Relaxed structures: P-6m2 NbN(10-10) on Cmcm CaPtO3(011)

9 cells of NbN(10-10) on 2 of CaPtO3(011), with [1-21-6] along [100]; the film is strained by +4.5% and −3.0% in the plane and −0.6% along its normal. The learned potential PET-MAD placed the film on the substrate, for up to three pairs of terminations. DFT then relaxed up to 6 Å on each side of the interface, with the rest of the substrate held and the rest of the film rigid, and the same atoms of each slab alone.

The interface (32 Ca, 45 N, 45 Nb, 96 O and 32 Pt atoms), relaxed in r2SCAN+rVV10:
250
Lattice="-6.284 0 0 -3.142 -12.2933 0 0 0 50.4" pbc="T T F"
O -6.285 -7.601 7.644
O -3.143 -7.601 7.644
O -7.854 -10.113 7.704
O -4.712 -10.113 7.704
O -6.286 -4.351 8.098
O -3.144 -4.351 8.098
Ca -7.857 -6.35 8.533
Ca -4.715 -6.35 8.533
Pt -6.283 -9.261 8.637
Pt -3.141 -9.261 8.637
Pt -4.717 -3.187 8.585
Pt -1.575 -3.187 8.585
Ca -7.859 -12.289 8.77
Ca -4.717 -12.289 8.77
O -6.288 -1.851 8.864
O -3.146 -1.851 8.864
O -6.289 -11.027 9.659
O -3.147 -11.027 9.659
O -7.854 -8.455 9.706
O -4.712 -8.455 9.706
O -6.283 -6.059 10.542
O -3.141 -6.059 10.542
O -4.712 -3.473 10.571
O -1.57 -3.473 10.571
O -4.713 -0.373 11.133
O -1.571 -0.373 11.133
Ca -6.285 -8.323 11.549
Ca -3.143 -8.323 11.549
Pt -6.284 -11.429 11.607
Pt -3.143 -11.429 11.607
Pt -4.712 -5.242 11.555
Pt -1.57 -5.242 11.555
Ca -6.283 -2.171 11.634
Ca -3.141 -2.171 11.634
O -7.856 -10.216 12.078
O -4.714 -10.216 12.078
O -7.858 -6.979 12.566
O -4.716 -6.979 12.566
O -6.283 -4.419 12.595
O -3.141 -4.419 12.595
O -4.713 -2.097 13.496
O -1.571 -2.097 13.496
O -6.284 -11.824 13.551
O -3.142 -11.824 13.551
O -6.284 -8.659 14.053
O -3.142 -8.659 14.053
Ca -7.855 -10.497 14.542
Ca -4.713 -10.497 14.542
Pt -7.855 -7.433 14.535
Pt -4.713 -7.433 14.535
Ca -4.713 -4.369 14.528
Ca -1.571 -4.369 14.528
Pt -6.284 -1.286 14.535
Pt -3.142 -1.286 14.535
O -6.284 -6.207 15.018
O -3.142 -6.207 15.018
O -6.284 -3.042 15.519
O -3.142 -3.042 15.519
O -4.713 -0.476 15.574
O -1.571 -0.476 15.574
O -6.284 -10.445 16.443
O -3.142 -10.445 16.443
O -7.855 -7.879 16.498
O -4.713 -7.879 16.498
O -4.713 -4.714 17
O -1.571 -4.714 17
Pt -7.855 -9.634 17.482
Pt -4.713 -9.634 17.482
Ca -6.284 -6.552 17.489
Ca -3.142 -6.552 17.489
Pt -6.284 -3.488 17.482
Pt -3.142 -3.488 17.482
Ca -6.284 -0.424 17.475
Ca -3.142 -0.424 17.475
O -4.713 -2.262 17.964
O -1.571 -2.262 17.964
O -7.855 -11.39 18.467
O -4.713 -11.39 18.467
O -6.284 -8.824 18.521
O -3.142 -8.824 18.521
O -7.855 -6.499 19.39
O -4.713 -6.499 19.39
O -6.284 -3.933 19.445
O -3.142 -3.933 19.445
O -6.284 -0.769 19.947
O -3.142 -0.769 19.947
Pt -7.855 -11.836 20.429
Pt -4.713 -11.836 20.429
Ca -7.855 -8.772 20.422
Ca -4.713 -8.772 20.422
Pt -6.284 -5.689 20.429
Pt -3.142 -5.689 20.429
Ca -4.713 -2.607 20.436
Ca -1.571 -2.607 20.436
O -6.284 -10.61 20.911
O -3.142 -10.61 20.911
O -6.284 -7.445 21.414
O -3.142 -7.445 21.414
O -4.713 -4.879 21.468
O -1.571 -4.879 21.468
O -6.284 -2.554 22.338
O -3.142 -2.554 22.338
O -7.855 -12.281 22.392
O -4.713 -12.281 22.392
O -7.855 -9.117 22.894
O -4.713 -9.117 22.894
Ca -6.284 -10.954 23.384
Ca -3.142 -10.954 23.384
Pt -6.284 -7.891 23.376
Pt -3.142 -7.891 23.376
Ca -6.284 -4.827 23.369
Ca -3.142 -4.827 23.369
Pt -4.713 -1.744 23.376
Pt -1.571 -1.744 23.376
O -7.855 -6.664 23.859
O -4.713 -6.664 23.859
O -4.713 -3.5 24.361
O -1.571 -3.5 24.361
O -6.284 -0.934 24.415
O -3.142 -0.934 24.415
O -4.732 -10.952 25.3
O -7.84 -10.938 25.29
O -6.279 -8.406 25.324
O -3.153 -8.348 25.318
O -6.297 -5.109 25.833
O -3.138 -5.113 25.851
Ca -7.857 -7.041 26.245
Pt -3.142 -10.135 26.298
Ca -4.719 -7.009 26.263
Pt -4.716 -3.902 26.327
Pt -1.579 -3.878 26.32
Ca -4.715 -0.818 26.338
Pt -6.288 -10.146 26.355
Ca -1.571 -0.815 26.4
O -6.277 -2.662 26.825
O -3.158 -2.669 26.837
O -3.126 -11.851 27.301
O -7.872 -9.299 27.323
O -4.701 -9.302 27.329
O -6.312 -11.886 27.515
O -3.181 -6.969 28.113
O -6.28 -6.924 28.061
O -4.723 -4.372 28.285
O -1.592 -4.276 28.275
Pt -1.605 -6.105 29.047
Ca -6.248 -9.275 29.15
Ca -3.17 -9.222 29.209
Pt -4.722 -6.184 29.184
Ca -6.275 -2.968 29.237
O -1.524 -1.278 29.248
Ca -3.171 -3.107 29.357
O -4.658 -1.286 29.426
Pt -6.199 -12.269 29.584
Pt -9.379 -12.239 29.619
O -7.797 -10.957 29.735
O -4.68 -10.979 29.689
O -7.754 -7.839 29.979
O -6.327 -5.48 30.136
O -3.153 -5.431 30.233
O -4.835 -7.837 30.37
Nb -6.931 -6.985 31.583
N -2.47 -0.497 31.763
N -6.508 -8.901 32.02
N -1.28 -4.487 32.026
N -3.738 -3.279 31.967
N -6.181 -1.982 32.01
N -3.992 -10.062 32.063
N -7.915 -11.496 32.228
N -5.183 -5.998 32.323
N -2.47 -7.397 32.356
Nb -3.533 -12.186 32.458
Nb -6.01 -10.82 32.628
Nb -1.805 -2.64 32.632
Nb -4.285 -1.269 32.636
Nb -8.488 -9.521 32.714
Nb -4.573 -8.047 32.666
Nb -3.091 -5.343 32.658
Nb -5.603 -3.959 32.651
N -4.781 -11.51 34.33
N -7.21 -10.124 34.428
N -3.384 -8.767 34.442
N -4.393 -4.619 34.395
N -6.858 -3.285 34.393
N -3.032 -1.903 34.354
N -5.476 -0.595 34.379
N -5.762 -7.462 34.523
N -2.022 -5.935 34.536
Nb -6.696 -12.177 35.205
Nb -2.862 -10.824 35.211
Nb -5.294 -9.444 35.23
Nb -7.715 -8.023 35.192
Nb -3.892 -6.694 35.249
Nb -6.357 -5.376 35.185
Nb -2.493 -3.952 35.231
Nb -4.941 -2.599 35.213
Nb -1.102 -1.23 35.19
N -7.911 -11.483 36.912
N -4.071 -10.117 36.912
N -6.514 -8.751 36.912
N -2.674 -7.385 36.912
N -5.118 -6.019 36.912
N -1.278 -4.654 36.912
N -3.721 -3.288 36.912
N -6.165 -1.922 36.912
N -2.325 -0.556 36.912
Nb -3.549 -12.167 37.748
Nb -5.993 -10.801 37.748
Nb -8.437 -9.435 37.748
Nb -4.596 -8.069 37.748
Nb -7.04 -6.703 37.748
Nb -3.2 -5.338 37.748
Nb -5.644 -3.971 37.748
Nb -1.803 -2.606 37.748
Nb -4.247 -1.24 37.748
N -4.771 -11.483 39.451
N -7.215 -10.117 39.451
N -3.375 -8.752 39.451
N -5.818 -7.386 39.451
N -1.978 -6.02 39.451
N -4.422 -4.654 39.451
N -6.866 -3.288 39.451
N -3.026 -1.922 39.451
N -5.469 -0.556 39.451
Nb -6.691 -12.166 40.297
Nb -2.851 -10.8 40.297
Nb -5.295 -9.434 40.297
Nb -7.739 -8.068 40.297
Nb -3.898 -6.702 40.297
Nb -6.342 -5.337 40.297
Nb -2.502 -3.971 40.297
Nb -4.946 -2.605 40.297
Nb -1.105 -1.239 40.297
N -7.913 -11.482 42
N -4.073 -10.116 42
N -6.517 -8.751 42
N -2.676 -7.385 42
N -5.12 -6.019 42
N -1.28 -4.653 42
N -3.724 -3.287 42
N -6.167 -1.921 42
N -2.327 -0.555 42
Nb -3.55 -12.165 42.788
Nb -5.994 -10.799 42.788
Nb -8.437 -9.433 42.788
Nb -4.597 -8.068 42.788
Nb -7.041 -6.702 42.788
Nb -3.201 -5.336 42.788
Nb -5.644 -3.97 42.788
Nb -1.804 -2.604 42.788
Nb -4.248 -1.238 42.788

The strained slab of P-6m2 NbN(10-10) alone (45 N and 45 Nb atoms), relaxed in r2SCAN+rVV10:
90
Lattice="-6.284 0 0 -3.142 -12.2933 0 0 0 24" pbc="T T F"
N -7.927 -11.484 6.662
N -4.087 -10.118 6.662
N -6.53 -8.752 6.662
N -2.69 -7.386 6.662
N -5.134 -6.02 6.662
N -1.294 -4.654 6.662
N -3.737 -3.288 6.662
N -6.181 -1.922 6.662
N -2.341 -0.556 6.662
Nb -3.563 -12.167 7.237
Nb -6.007 -10.801 7.237
Nb -8.45 -9.435 7.237
Nb -4.61 -8.069 7.237
Nb -7.054 -6.703 7.237
Nb -3.214 -5.337 7.237
Nb -5.658 -3.971 7.237
Nb -1.817 -2.605 7.237
Nb -4.261 -1.239 7.237
N -4.785 -11.484 8.995
N -7.229 -10.118 8.995
N -3.388 -8.752 8.995
N -5.832 -7.386 8.995
N -1.992 -6.02 8.995
N -4.436 -4.654 8.995
N -6.879 -3.288 8.995
N -3.039 -1.922 8.995
N -5.483 -0.556 8.995
Nb -6.705 -12.167 9.814
Nb -2.865 -10.801 9.814
Nb -5.308 -9.435 9.814
Nb -7.752 -8.069 9.814
Nb -3.912 -6.703 9.814
Nb -6.356 -5.337 9.814
Nb -2.515 -3.971 9.814
Nb -4.959 -2.605 9.814
Nb -1.119 -1.239 9.814
N -7.926 -11.483 11.519
N -4.086 -10.117 11.519
N -6.53 -8.751 11.519
N -2.689 -7.385 11.519
N -5.133 -6.019 11.519
N -1.293 -4.654 11.519
N -3.737 -3.288 11.519
N -6.181 -1.922 11.519
N -2.34 -0.556 11.519
Nb -3.564 -12.167 12.355
Nb -6.008 -10.801 12.355
Nb -8.452 -9.435 12.355
Nb -4.612 -8.069 12.355
Nb -7.056 -6.703 12.355
Nb -3.215 -5.338 12.355
Nb -5.659 -3.971 12.355
Nb -1.819 -2.606 12.355
Nb -4.263 -1.24 12.355
N -4.786 -11.483 14.057
N -7.23 -10.117 14.057
N -3.39 -8.752 14.057
N -5.834 -7.386 14.057
N -1.993 -6.02 14.057
N -4.437 -4.654 14.057
N -6.881 -3.288 14.057
N -3.041 -1.922 14.057
N -5.485 -0.556 14.057
Nb -6.707 -12.166 14.904
Nb -2.866 -10.8 14.904
Nb -5.31 -9.434 14.904
Nb -7.754 -8.068 14.904
Nb -3.914 -6.702 14.904
Nb -6.357 -5.337 14.904
Nb -2.517 -3.971 14.904
Nb -4.961 -2.605 14.904
Nb -1.121 -1.239 14.904
N -7.928 -11.482 16.607
N -4.088 -10.116 16.607
N -6.532 -8.751 16.607
N -2.692 -7.385 16.607
N -5.135 -6.019 16.607
N -1.295 -4.653 16.607
N -3.739 -3.287 16.607
N -6.183 -1.921 16.607
N -2.342 -0.555 16.607
Nb -3.565 -12.165 17.395
Nb -6.009 -10.799 17.395
Nb -8.453 -9.433 17.395
Nb -4.612 -8.068 17.395
Nb -7.056 -6.702 17.395
Nb -3.216 -5.336 17.395
Nb -5.66 -3.97 17.395
Nb -1.819 -2.604 17.395
Nb -4.263 -1.238 17.395
